Relaxed crystal structures

ScPt2Sn (Fm-3m), relaxed in PBEsol:
{"group": "Fm-3m", "cell": {"a": 6.531}, "sites": [["Sc", "4a", 0, 0, 0], ["Pt", "8c", 0.25, 0.25, 0.25], ["Sn", "4b", 0.5, 0.5, 0.5]]}

AcPd2Pb (Fm-3m), relaxed in r2SCAN:
{"group": "Fm-3m", "cell": {"a": 7.234}, "sites": [["Ac", "4a", 0, 0, 0], ["Pd", "8c", 0.25, 0.25, 0.25], ["Pb", "4b", 0.5, 0.5, 0.5]]}

LaNi2Ge (R-3m), relaxed in r2SCAN:
{"group": "R-3m", "cell": {"a": 4.082, "c": 14.973}, "sites": [["La", "3a", 0, 0, 0], ["Ge", "3b", 0, 0, 0.5], ["Ni", "6c", 0, 0, 0.198]]}

CeNi2Si (R-3m), relaxed in r2SCAN:
{"group": "R-3m", "cell": {"a": 3.964, "c": 14.54}, "sites": [["Ce", "3a", 0, 0, 0], ["Si", "3b", 0, 0, 0.5], ["Ni", "6c", 0, 0, 0.2014]]}

LaPd2Ge (R-3m), relaxed in r2SCAN:
{"group": "R-3m", "cell": {"a": 4.358, "c": 15.134}, "sites": [["La", "3a", 0, 0, 0], ["Ge", "3b", 0, 0, 0.5], ["Pd", "6c", 0, 0, 0.2078]]}
